Relaxed crystal structures

Ti16Ge7OsO48 (P222), relaxed in HSE06:
{"group": "P222", "cell": {"a": 11.683, "b": 12.303, "c": 9.897}, "sites": [["Os", "1a", 0, 0, 0], ["Ge", "1b", 0.5, 0, 0], ["Ge", "1d", 0, 0, 0.5], ["Ge", "1f", 0.5, 0, 0.5], ["Ge", "2k", 0.2511, 0.5, 0], ["Ge", "2l", 0.2596, 0.5, 0.5], ["Ti", "4u", 0.0998, 0.1733, 0.7429], ["Ti", "4u", 0.6004, 0.1648, 0.7506], ["Ti", "4u", 0.3532, 0.6646, 0.2489], ["Ti", "4u", 0.8467, 0.6647, 0.2526], ["O", "4u", 0.0144, 0.7289, 0.7414], ["O", "4u", 0.5116, 0.7363, 0.7528], ["O", "4u", 0.2623, 0.2328, 0.2479], ["O", "4u", 0.7623, 0.2404, 0.2578], ["O", "4u", 0.0858, 0.0945, 0.8948], ["O", "4u", 0.5864, 0.0808, 0.8985], ["O", "4u", 0.3455, 0.5781, 0.3948], ["O", "4u", 0.8263, 0.584, 0.4019], ["O", "4u", 0.0847, 0.0828, 0.6011], ["O", "4u", 0.5854, 0.0817, 0.602], ["O", "4u", 0.3368, 0.584, 0.0986], ["O", "4u", 0.8337, 0.5795, 0.1053]]}

Ti16Ge8O47Te (P1), relaxed in HSE06:
{"group": "P1", "cell": {"a": 11.744, "b": 12.247, "c": 9.907, "alpha": 91.23, "beta": 91.3, "gamma": 89.19}, "sites": [["Te", "1a", 0.1803, 0.0721, 0.9401], ["Ge", "1a", 0.9943, 0.9916, -0.0011], ["Ge", "1a", 0.5097, -0.0035, 0.0194], ["Ge", "1a", -0.008, 0.0008, 0.4845], ["Ge", "1a", 0.4991, -0.0017, 0.5178], ["Ge", "1a", 0.2472, 0.4984, -0.007], ["Ge", "1a", 0.7469, 0.5053, 0.016], ["Ge", "1a", 0.2553, 0.5093, 0.4911], ["Ge", "1a", 0.745, 0.4896, 0.5172], ["Ti", "1a", 0.101, 0.1805, 0.7267], ["Ti", "1a", 0.9031, 0.8391, 0.7309], ["Ti", "1a", 0.9046, 0.1711, 0.2391], ["Ti", "1a", 0.0834, 0.8211, 0.2527], ["Ti", "1a", 0.5932, 0.1632, 0.7699], ["Ti", "1a", 0.4063, 0.834, 0.7579], ["Ti", "1a", 0.4091, 0.1643, 0.2668], ["Ti", "1a", 0.599, 0.8312, 0.261], ["Ti", "1a", 0.3446, 0.6714, 0.2398], ["Ti", "1a", 0.6511, 0.3379, 0.2472], ["Ti", "1a", 0.6586, 0.6684, 0.7594], ["Ti", "1a", 0.3491, 0.3422, 0.73], ["Ti", "1a", 0.8461, 0.6561, 0.2826], ["Ti", "1a", 0.1583, 0.3337, 0.2435], ["Ti", "1a", 0.1555, 0.6696, 0.7505], ["Ti", "1a", 0.8409, 0.3289, 0.7684], ["O", "1a", 0.0239, 0.7485, 0.7444], ["O", "1a", 0.9781, 0.2577, 0.7712], ["O", "1a", 0.9843, 0.7181, 0.2948], ["O", "1a", 0.0256, 0.2599, 0.2453], ["O", "1a", 0.5234, 0.7399, 0.7491], ["O", "1a", 0.476, 0.2576, 0.7457], ["O", "1a", 0.4791, 0.743, 0.2422], ["O", "1a", 0.5233, 0.2576, 0.25], ["O", "1a", 0.2755, 0.239, 0.2551], ["O", "1a", 0.731, 0.7542, 0.2765], ["O", "1a", 0.7265, 0.2347, 0.7725], ["O", "1a", 0.2743, 0.7594, 0.7624], ["O", "1a", 0.7737, 0.251, 0.2377], ["O", "1a", 0.226, 0.7642, 0.2316], ["O", "1a", 0.2244, 0.2595, 0.7004], ["O", "1a", 0.7731, 0.7611, 0.738], ["O", "1a", 0.9092, 0.9382, 0.8665], ["O", "1a", 0.9093, 0.0838, 0.092], ["O", "1a", 0.0274, 0.8802, 0.1024], ["O", "1a", 0.5795, 0.0924, 0.9259], ["O", "1a", 0.4295, 0.9147, 0.9092], ["O", "1a", 0.4201, 0.0649, 0.1317], ["O", "1a", 0.6032, 0.9157, 0.1136], ["O", "1a", 0.333, 0.5946, 0.3914], ["O", "1a", 0.6603, 0.4172, 0.4019], ["O", "1a", 0.6609, 0.5664, 0.6266], ["O", "1a", 0.3504, 0.4312, 0.5883], ["O", "1a", 0.8321, 0.5749, 0.4298], ["O", "1a", 0.1707, 0.4248, 0.3883], ["O", "1a", 0.1701, 0.5864, 0.5996], ["O", "1a", 0.8286, 0.4006, 0.6129], ["O", "1a", 0.0717, 0.0842, 0.5942], ["O", "1a", 0.9102, 0.9124, 0.575], ["O", "1a", 0.9074, 0.0858, 0.3851], ["O", "1a", 0.0848, 0.9254, 0.3839], ["O", "1a", 0.5901, 0.0663, 0.6315], ["O", "1a", 0.4091, 0.9188, 0.611], ["O", "1a", 0.4224, 0.0945, 0.4251], ["O", "1a", 0.5784, 0.9161, 0.4089], ["O", "1a", 0.335, 0.579, 0.0964], ["O", "1a", 0.652, 0.4263, 0.1033], ["O", "1a", 0.6746, 0.6018, 0.9195], ["O", "1a", 0.3303, 0.4193, 0.8837], ["O", "1a", 0.8364, 0.5704, 0.1332], ["O", "1a", 0.1694, 0.413, 0.0928], ["O", "1a", 0.159, 0.5821, 0.8952], ["O", "1a", 0.8282, 0.4223, 0.9093]]}

Ti16Ge7WO48 (P222), relaxed in HSE06:
{"group": "P222", "cell": {"a": 11.669, "b": 12.294, "c": 9.931}, "sites": [["W", "1a", 0, 0, 0], ["Ge", "1b", 0.5, 0, 0], ["Ge", "1d", 0, 0, 0.5], ["Ge", "1f", 0.5, 0, 0.5], ["Ge", "2k", 0.2515, 0.5, 0], ["Ge", "2l", 0.2615, 0.5, 0.5], ["Ti", "4u", 0.1004, 0.1747, 0.7396], ["Ti", "4u", 0.6012, 0.1642, 0.7507], ["Ti", "4u", 0.3545, 0.6641, 0.2489], ["Ti", "4u", 0.8466, 0.6641, 0.2528], ["O", "4u", 0.0138, 0.727, 0.74], ["O", "4u", 0.5102, 0.7361, 0.7533], ["O", "4u", 0.2611, 0.2318, 0.2476], ["O", "4u", 0.7608, 0.2408, 0.2586], ["O", "4u", 0.0837, 0.0929, 0.8892], ["O", "4u", 0.5867, 0.0805, 0.8984], ["O", "4u", 0.3474, 0.578, 0.3949], ["O", "4u", 0.8245, 0.5837, 0.4016], ["O", "4u", 0.0855, 0.0837, 0.5989], ["O", "4u", 0.5853, 0.0816, 0.6022], ["O", "4u", 0.3373, 0.5835, 0.099], ["O", "4u", 0.8332, 0.5797, 0.1051]]}

PbTi16Ge7O48 (P222), relaxed in HSE06:
{"group": "P222", "cell": {"a": 11.724, "b": 12.33, "c": 9.934}, "sites": [["Pb", "1a", 0, 0, 0], ["Ge", "1b", 0.5, 0, 0], ["Ge", "1d", 0, 0, 0.5], ["Ge", "1f", 0.5, 0, 0.5], ["Ge", "2k", 0.2509, 0.5, 0], ["Ge", "2l", 0.2627, 0.5, 0.5], ["Ti", "4u", 0.0992, 0.1762, 0.7376], ["Ti", "4u", 0.5978, 0.1644, 0.7508], ["Ti", "4u", 0.3522, 0.6627, 0.2494], ["Ti", "4u", 0.8433, 0.6643, 0.2538], ["O", "4u", 0.02, 0.7319, 0.7408], ["O", "4u", 0.5162, 0.7394, 0.7529], ["O", "4u", 0.2671, 0.2354, 0.247], ["O", "4u", 0.767, 0.2486, 0.2688], ["O", "4u", 0.0999, 0.0984, 0.8891], ["O", "4u", 0.5857, 0.0806, 0.8982], ["O", "4u", 0.3499, 0.5734, 0.392], ["O", "4u", 0.823, 0.5856, 0.4045], ["O", "4u", 0.0849, 0.0831, 0.5992], ["O", "4u", 0.5847, 0.0815, 0.6022], ["O", "4u", 0.3357, 0.5857, 0.0966], ["O", "4u", 0.8329, 0.5776, 0.1081]]}

Ti16Ge8O47Se (Pm), relaxed in HSE06:
{"group": "Pm", "cell": {"a": 11.707, "b": 9.872, "c": 12.189, "beta": 89.94}, "sites": [["Se", "1a", 0.3013, 0, 0.1705], ["Ge", "2c", 0.987, 0.2514, 0.9941], ["Ge", "2c", 0.5048, 0.248, 0.0053], ["Ge", "2c", 0.256, 0.2507, 0.5016], ["Ge", "2c", 0.748, 0.2493, 0.4948], ["Ti", "1a", 0.0951, 0, 0.1584], ["Ti", "1a", 0.8971, 0, 0.8269], ["Ti", "1a", 0.614, 0, 0.1756], ["Ti", "1a", 0.4045, 0, 0.834], ["Ti", "1a", 0.6474, 0, 0.6589], ["Ti", "1a", 0.3864, 0, 0.3484], ["Ti", "1a", 0.1546, 0, 0.6676], ["Ti", "1a", 0.8609, 0, 0.3314], ["Ti", "1b", 0.8986, 0.5, 0.1661], ["Ti", "1b", 0.0931, 0.5, 0.8308], ["Ti", "1b", 0.3981, 0.5, 0.1636], ["Ti", "1b", 0.6011, 0.5, 0.8416], ["Ti", "1b", 0.3499, 0.5, 0.6718], ["Ti", "1b", 0.6474, 0.5, 0.3308], ["Ti", "1b", 0.8445, 0.5, 0.6628], ["Ti", "1b", 0.1514, 0.5, 0.3334], ["O", "1a", 0.0161, 0, 0.7345], ["O", "1a", 1.0063, 0, 0.2783], ["O", "1a", 0.5119, 0, 0.7293], ["O", "1a", 0.5328, 0, 0.3026], ["O", "1a", 0.762, 0, 0.2188], ["O", "1a", 0.265, 0, 0.7689], ["O", "1a", 0.7637, 0, 0.7538], ["O", "1b", 0.9817, 0.5, 0.7307], ["O", "1b", 0.0138, 0.5, 0.264], ["O", "1b", 0.4821, 0.5, 0.7492], ["O", "1b", 0.5105, 0.5, 0.2629], ["O", "1b", 0.2604, 0.5, 0.2316], ["O", "1b", 0.7327, 0.5, 0.763], ["O", "1b", 0.7623, 0.5, 0.2343], ["O", "1b", 0.2309, 0.5, 0.7642], ["O", "2c", 0.0671, 0.1459, 0.0781], ["O", "2c", 0.903, 0.1503, 0.9105], ["O", "2c", 0.5853, 0.1481, 0.0942], ["O", "2c", 0.4252, 0.1479, 0.9167], ["O", "2c", 0.6601, 0.1482, 0.5747], ["O", "2c", 0.3458, 0.1488, 0.4229], ["O", "2c", 0.1699, 0.1481, 0.5828], ["O", "2c", 0.8354, 0.1483, 0.4133], ["O", "2c", 0.9052, 0.3534, 0.079], ["O", "2c", 0.0768, 0.3513, 0.9148], ["O", "2c", 0.4138, 0.3517, 0.0801], ["O", "2c", 0.5938, 0.3512, 0.9268], ["O", "2c", 0.3395, 0.3525, 0.5859], ["O", "2c", 0.6618, 0.3508, 0.4135], ["O", "2c", 0.8318, 0.3514, 0.5784], ["O", "2c", 0.1713, 0.3514, 0.4175]]}

Ti16Ge8O47Se (P1), no spin, relaxed in HSE06:
{"group": "P1", "cell": {"a": 11.711, "b": 12.172, "c": 9.853, "alpha": 89.58, "beta": 90.01, "gamma": 89.92}, "sites": [["Se", "1a", 0.2973, 0.1734, 0.7889], ["Ge", "1a", 0.9819, 0.9858, -0.0046], ["Ge", "1a", 0.5037, 0.003, 0.0031], ["Ge", "1a", -0.0063, 0.0048, 0.4942], ["Ge", "1a", 0.5066, 0.0076, 0.5065], ["Ge", "1a", 0.2581, 0.5064, -0.0041], ["Ge", "1a", 0.7519, 0.5018, 0.0072], ["Ge", "1a", 0.2527, 0.498, 0.495], ["Ge", "1a", 0.7479, 0.4897, 0.5084], ["Ti", "1a", 0.0943, 0.1572, 0.7491], ["Ti", "1a", 0.8978, 0.8292, 0.7435], ["Ti", "1a", 0.8994, 0.1667, 0.2366], ["Ti", "1a", 0.094, 0.8327, 0.255], ["Ti", "1a", 0.6132, 0.1759, 0.7548], ["Ti", "1a", 0.4054, 0.834, 0.753], ["Ti", "1a", 0.3995, 0.165, 0.2529], ["Ti", "1a", 0.6017, 0.841, 0.2548], ["Ti", "1a", 0.3499, 0.6723, 0.2504], ["Ti", "1a", 0.6488, 0.3322, 0.2505], ["Ti", "1a", 0.6501, 0.6608, 0.7467], ["Ti", "1a", 0.3844, 0.3485, 0.7494], ["Ti", "1a", 0.8463, 0.6636, 0.26], ["Ti", "1a", 0.152, 0.3338, 0.2438], ["Ti", "1a", 0.1544, 0.6685, 0.7451], ["Ti", "1a", 0.8608, 0.3313, 0.7629], ["O", "1a", 0.0168, 0.7368, 0.7407], ["O", "1a", 1.0052, 0.2758, 0.7659], ["O", "1a", 0.9827, 0.7328, 0.266], ["O", "1a", 0.0147, 0.2641, 0.2373], ["O", "1a", 0.5142, 0.7305, 0.7497], ["O", "1a", 0.5304, 0.3019, 0.7485], ["O", "1a", 0.4826, 0.7487, 0.2545], ["O", "1a", 0.5121, 0.2641, 0.2455], ["O", "1a", 0.2618, 0.2327, 0.2512], ["O", "1a", 0.7333, 0.7627, 0.2583], ["O", "1a", 0.7607, 0.2198, 0.7605], ["O", "1a", 0.2665, 0.7682, 0.7476], ["O", "1a", 0.7635, 0.236, 0.2366], ["O", "1a", 0.2315, 0.7654, 0.2536], ["O", "1a", 0.7652, 0.7561, 0.7255], ["O", "1a", 0.0603, 0.0565, 0.8727], ["O", "1a", 0.8945, 0.8966, 0.9065], ["O", "1a", 0.9061, 0.0816, 0.0882], ["O", "1a", 0.0725, 0.913, 0.1027], ["O", "1a", 0.5814, 0.0947, 0.903], ["O", "1a", 0.4246, 0.9139, 0.9036], ["O", "1a", 0.4137, 0.0747, 0.111], ["O", "1a", 0.596, 0.9247, 0.1037], ["O", "1a", 0.3395, 0.5811, 0.3943], ["O", "1a", 0.6666, 0.4032, 0.4082], ["O", "1a", 0.6555, 0.5671, 0.607], ["O", "1a", 0.338, 0.4116, 0.5942], ["O", "1a", 0.8296, 0.5755, 0.4058], ["O", "1a", 0.1648, 0.4192, 0.3921], ["O", "1a", 0.1711, 0.5811, 0.5998], ["O", "1a", 0.8381, 0.4134, 0.6132], ["O", "1a", 0.0739, 0.0992, 0.5849], ["O", "1a", 0.9127, 0.9272, 0.6069], ["O", "1a", 0.9071, 0.0784, 0.3832], ["O", "1a", 0.0831, 0.92, 0.401], ["O", "1a", 0.5897, 0.0934, 0.6068], ["O", "1a", 0.4252, 0.9203, 0.6073], ["O", "1a", 0.4161, 0.087, 0.4067], ["O", "1a", 0.5926, 0.9282, 0.4015], ["O", "1a", 0.3389, 0.5918, 0.0988], ["O", "1a", 0.6601, 0.427, 0.1107], ["O", "1a", 0.6712, 0.5862, 0.9021], ["O", "1a", 0.3511, 0.4352, 0.89], ["O", "1a", 0.8392, 0.5821, 0.1088], ["O", "1a", 0.1775, 0.4172, 0.0951], ["O", "1a", 0.1667, 0.5856, 0.8962], ["O", "1a", 0.8349, 0.4136, 0.9104]]}

Ti16Ge8O47Se (P1), relaxed in HSE06:
{"group": "P1", "cell": {"a": 11.736, "b": 13.671, "c": 11.442, "alpha": 78.23, "beta": 59.89, "gamma": 63.52}, "sites": [["Se", "1a", 0.133, 0.098, 0.9537], ["Ge", "1a", 0, 0.9985, 0.0064], ["Ge", "1a", 0.5042, 0.0007, 0], ["Ge", "1a", 0.7458, -0.003, 0.5003], ["Ge", "1a", 0.252, -0.0033, 0.4943], ["Ge", "1a", -0.0023, 0.4965, 0.0008], ["Ge", "1a", 0.4959, 0.5, 0.0016], ["Ge", "1a", 0.7406, 0.4958, 0.5019], ["Ge", "1a", 0.2553, 0.5108, 0.4997], ["Ti", "1a", 0.1487, 0.1739, 0.7346], ["Ti", "1a", 0.6389, 0.1614, 0.7527], ["Ti", "1a", 0.1131, 0.8432, 0.7413], ["Ti", "1a", 0.6117, 0.836, 0.747], ["Ti", "1a", 0.6923, 0.1653, 0.255], ["Ti", "1a", 0.1943, 0.1728, 0.2561], ["Ti", "1a", 0.0521, 0.82, 0.2507], ["Ti", "1a", 0.5643, 0.8314, 0.2405], ["Ti", "1a", 0.3905, 0.6688, 0.2494], ["Ti", "1a", 0.8889, 0.6548, 0.2596], ["Ti", "1a", 0.8621, 0.3334, 0.242], ["Ti", "1a", 0.3598, 0.3409, 0.2498], ["Ti", "1a", 0.4413, 0.6693, 0.7564], ["Ti", "1a", 0.9444, 0.6742, 0.7579], ["Ti", "1a", 0.3118, 0.3377, 0.7357], ["Ti", "1a", 0.8032, 0.3292, 0.7466], ["O", "1a", 0.2712, 0.7482, 0.7543], ["O", "1a", 0.7758, 0.7448, 0.7514], ["O", "1a", 0.9761, 0.2586, 0.7472], ["O", "1a", 0.477, 0.2578, 0.7458], ["O", "1a", 0.9918, 0.7153, 0.2707], ["O", "1a", 0.493, 0.7398, 0.2409], ["O", "1a", 0.77, 0.2554, 0.2459], ["O", "1a", 0.2579, 0.2691, 0.2593], ["O", "1a", 0.0259, 0.2458, 0.2495], ["O", "1a", 0.5233, 0.2435, 0.25], ["O", "1a", 0.228, 0.7617, 0.244], ["O", "1a", 0.7322, 0.7569, 0.2481], ["O", "1a", 0.25, 0.2498, 0.706], ["O", "1a", 0.7384, 0.2323, 0.7498], ["O", "1a", 0.5182, 0.7586, 0.7511], ["O", "1a", 0.0079, 0.7711, 0.7591], ["O", "1a", 0.592, 0.0856, 0.905], ["O", "1a", 0.0122, 0.9475, 0.8704], ["O", "1a", 0.5055, 0.9269, 0.892], ["O", "1a", 0.8163, 0.0717, 0.1134], ["O", "1a", 0.3281, 0.082, 0.1122], ["O", "1a", 0.0614, 0.8854, 0.0965], ["O", "1a", 0.5907, 0.9104, 0.0896], ["O", "1a", 0.2436, 0.0673, 0.6113], ["O", "1a", 0.7451, 0.069, 0.61], ["O", "1a", 0.1678, 0.9082, 0.5794], ["O", "1a", 0.6545, 0.914, 0.5952], ["O", "1a", 0.6631, 0.0895, 0.409], ["O", "1a", 0.1679, 0.092, 0.4058], ["O", "1a", 0.9229, 0.9172, 0.3893], ["O", "1a", 0.4321, 0.9229, 0.3844], ["O", "1a", 0.3428, 0.5954, 0.4044], ["O", "1a", 0.8326, 0.5782, 0.4094], ["O", "1a", 0.7472, 0.4217, 0.3905], ["O", "1a", 0.2614, 0.4316, 0.3939], ["O", "1a", 0.5637, 0.5772, 0.6117], ["O", "1a", 0.0764, 0.588, 0.6095], ["O", "1a", 0.3388, 0.4276, 0.5957], ["O", "1a", 0.8223, 0.4068, 0.5963], ["O", "1a", 0.4956, 0.5734, 0.1093], ["O", "1a", 0.9977, 0.5653, 0.1129], ["O", "1a", 0.9022, 0.4159, 0.0934], ["O", "1a", 0.4036, 0.418, 0.0971], ["O", "1a", 0.4154, 0.59, 0.9071], ["O", "1a", 0.9218, 0.5911, 0.9056], ["O", "1a", 0.1742, 0.4133, 0.8907], ["O", "1a", 0.6732, 0.4185, 0.892]]}

Ti16Ge8O47Te (P1), no spin, relaxed in HSE06:
{"group": "P1", "cell": {"a": 11.752, "b": 13.689, "c": 11.516, "alpha": 78.08, "beta": 59.53, "gamma": 63.52}, "sites": [["Te", "1a", 0.1437, 0.1013, 0.9539], ["Ge", "1a", -0.0047, 0.9965, 0.0094], ["Ge", "1a", 0.5058, 0.0022, 0.0002], ["Ge", "1a", 0.7434, -0.0039, 0.502], ["Ge", "1a", 0.2522, -0.0047, 0.4926], ["Ge", "1a", -0.0019, 0.4946, -0.0011], ["Ge", "1a", 0.4948, 0.4991, 0.0005], ["Ge", "1a", 0.736, 0.4965, 0.5003], ["Ge", "1a", 0.2572, 0.5139, 0.4982], ["Ti", "1a", 0.1534, 0.1808, 0.7187], ["Ti", "1a", 0.6403, 0.1619, 0.748], ["Ti", "1a", 0.1106, 0.8432, 0.7447], ["Ti", "1a", 0.6098, 0.8355, 0.7519], ["Ti", "1a", 0.691, 0.1642, 0.2583], ["Ti", "1a", 0.1948, 0.1738, 0.2579], ["Ti", "1a", 0.0491, 0.8174, 0.2515], ["Ti", "1a", 0.5654, 0.8313, 0.2374], ["Ti", "1a", 0.3908, 0.6705, 0.2436], ["Ti", "1a", 0.8903, 0.6526, 0.2545], ["Ti", "1a", 0.8619, 0.3322, 0.2441], ["Ti", "1a", 0.3593, 0.3418, 0.2533], ["Ti", "1a", 0.4401, 0.6697, 0.7572], ["Ti", "1a", 0.9445, 0.6734, 0.758], ["Ti", "1a", 0.3143, 0.3403, 0.7299], ["Ti", "1a", 0.8019, 0.3306, 0.7435], ["O", "1a", 0.269, 0.7502, 0.758], ["O", "1a", 0.7758, 0.7443, 0.7521], ["O", "1a", 0.9781, 0.263, 0.7374], ["O", "1a", 0.4785, 0.2582, 0.7407], ["O", "1a", 0.992, 0.7109, 0.2708], ["O", "1a", 0.4941, 0.742, 0.2316], ["O", "1a", 0.7737, 0.251, 0.2474], ["O", "1a", 0.2569, 0.2688, 0.2668], ["O", "1a", 0.0258, 0.2484, 0.2528], ["O", "1a", 0.523, 0.2453, 0.2526], ["O", "1a", 0.2265, 0.7621, 0.2411], ["O", "1a", 0.7335, 0.7552, 0.2439], ["O", "1a", 0.256, 0.256, 0.6891], ["O", "1a", 0.7402, 0.2322, 0.745], ["O", "1a", 0.5169, 0.7576, 0.7561], ["O", "1a", 0.0078, 0.7694, 0.7614], ["O", "1a", 0.5938, 0.0858, 0.8997], ["O", "1a", 0.0054, 0.946, 0.8751], ["O", "1a", 0.5062, 0.9243, 0.8982], ["O", "1a", 0.8113, 0.0703, 0.1176], ["O", "1a", 0.3302, 0.0862, 0.1113], ["O", "1a", 0.0546, 0.8824, 0.0993], ["O", "1a", 0.5919, 0.915, 0.0907], ["O", "1a", 0.2465, 0.0704, 0.6021], ["O", "1a", 0.7472, 0.0692, 0.6062], ["O", "1a", 0.1649, 0.9095, 0.584], ["O", "1a", 0.6496, 0.9156, 0.6022], ["O", "1a", 0.6598, 0.0881, 0.4119], ["O", "1a", 0.1689, 0.0882, 0.4027], ["O", "1a", 0.9191, 0.9139, 0.3905], ["O", "1a", 0.4319, 0.9186, 0.3844], ["O", "1a", 0.3446, 0.5979, 0.399], ["O", "1a", 0.8328, 0.5747, 0.4019], ["O", "1a", 0.7418, 0.4193, 0.3935], ["O", "1a", 0.263, 0.4323, 0.3964], ["O", "1a", 0.5606, 0.5816, 0.609], ["O", "1a", 0.0775, 0.5905, 0.6075], ["O", "1a", 0.3406, 0.4348, 0.5952], ["O", "1a", 0.8159, 0.4106, 0.5966], ["O", "1a", 0.4948, 0.5749, 0.1043], ["O", "1a", 1.0011, 0.5651, 0.106], ["O", "1a", 0.9003, 0.4163, 0.0971], ["O", "1a", 0.4016, 0.4182, 0.1002], ["O", "1a", 0.4158, 0.5863, 0.9042], ["O", "1a", 0.9225, 0.5876, 0.9032], ["O", "1a", 0.1737, 0.4095, 0.8881], ["O", "1a", 0.6722, 0.4162, 0.8919]]}

Ti16Ge8O47Te (P1), no spin, relaxed in HSE06:
{"group": "P1", "cell": {"a": 11.767, "b": 12.253, "c": 11.561, "alpha": 91.2, "beta": 59.13, "gamma": 89.48}, "sites": [["Te", "1a", 0.1965, 0.1092, 0.9483], ["Ge", "1a", 0.9996, 0.9964, 0.0087], ["Ge", "1a", 0.503, 0.0036, -0.0039], ["Ge", "1a", 0.7449, 0.9948, 0.4998], ["Ge", "1a", 0.2463, 0.9941, 0.4916], ["Ge", "1a", 0.2414, 0.4962, 0.0001], ["Ge", "1a", 0.7459, 0.4972, 0.0012], ["Ge", "1a", 0.0006, 0.5041, 0.4961], ["Ge", "1a", 0.4952, 0.5066, 0.5038], ["Ti", "1a", 0.2426, 0.1814, 0.7136], ["Ti", "1a", 0.7159, 0.1653, 0.7492], ["Ti", "1a", 0.031, 0.8403, 0.7471], ["Ti", "1a", 0.5309, 0.8333, 0.7466], ["Ti", "1a", 0.774, 0.1632, 0.2617], ["Ti", "1a", 0.2773, 0.169, 0.2581], ["Ti", "1a", 0.9673, 0.8213, 0.2488], ["Ti", "1a", 0.478, 0.8309, 0.2317], ["Ti", "1a", 0.2242, 0.6612, 0.247], ["Ti", "1a", 0.7173, 0.6658, 0.2504], ["Ti", "1a", 0.0282, 0.334, 0.248], ["Ti", "1a", 0.5309, 0.3346, 0.2511], ["Ti", "1a", 0.2716, 0.6688, 0.7626], ["Ti", "1a", 0.7786, 0.6701, 0.7592], ["Ti", "1a", 0.4813, 0.342, 0.7282], ["Ti", "1a", 0.9685, 0.3331, 0.7386], ["O", "1a", 0.1431, 0.7475, 0.7582], ["O", "1a", 0.6454, 0.7427, 0.7568], ["O", "1a", 0.1062, 0.2596, 0.733], ["O", "1a", 0.603, 0.2592, 0.7391], ["O", "1a", 0.8497, 0.7224, 0.2659], ["O", "1a", 0.3643, 0.732, 0.2359], ["O", "1a", 0.8952, 0.254, 0.2569], ["O", "1a", 0.3956, 0.2591, 0.2593], ["O", "1a", 0.1486, 0.2476, 0.2545], ["O", "1a", 0.6477, 0.2413, 0.2518], ["O", "1a", 0.1092, 0.756, 0.245], ["O", "1a", 0.6159, 0.7668, 0.2332], ["O", "1a", 0.3811, 0.2595, 0.685], ["O", "1a", 0.853, 0.2392, 0.7385], ["O", "1a", 0.395, 0.7569, 0.7565], ["O", "1a", 0.8919, 0.7653, 0.7622], ["O", "1a", 0.6303, 0.0935, 0.905], ["O", "1a", 0.9786, 0.942, 0.8796], ["O", "1a", 0.4721, 0.9303, 0.8851], ["O", "1a", 0.8517, 0.0674, 0.1225], ["O", "1a", 0.3632, 0.0797, 0.112], ["O", "1a", 1.0143, 0.885, 0.094], ["O", "1a", 0.542, 0.9113, 0.0831], ["O", "1a", 0.283, 0.0693, 0.5977], ["O", "1a", 0.7752, 0.0677, 0.612], ["O", "1a", 0.1177, 0.9072, 0.587], ["O", "1a", 0.6169, 0.9055, 0.591], ["O", "1a", 0.703, 0.0873, 0.415], ["O", "1a", 0.2057, 0.0863, 0.4056], ["O", "1a", 0.8873, 0.9212, 0.3852], ["O", "1a", 0.3874, 0.9193, 0.3777], ["O", "1a", 0.1372, 0.584, 0.399], ["O", "1a", 0.6148, 0.5978, 0.4039], ["O", "1a", 0.9641, 0.4275, 0.3913], ["O", "1a", 0.4667, 0.4203, 0.4008], ["O", "1a", 0.3498, 0.5763, 0.6184], ["O", "1a", 0.8659, 0.587, 0.6075], ["O", "1a", 0.554, 0.4355, 0.5927], ["O", "1a", 0.0325, 0.4158, 0.5929], ["O", "1a", 0.2823, 0.5682, 0.1044], ["O", "1a", 0.7815, 0.5718, 0.1079], ["O", "1a", 0.1083, 0.4137, 0.0981], ["O", "1a", 0.612, 0.4152, 0.1012], ["O", "1a", 0.2038, 0.5885, 0.9118], ["O", "1a", 0.7131, 0.5852, 0.905], ["O", "1a", 0.3758, 0.4139, 0.8851], ["O", "1a", 0.8829, 0.4161, 0.89]]}
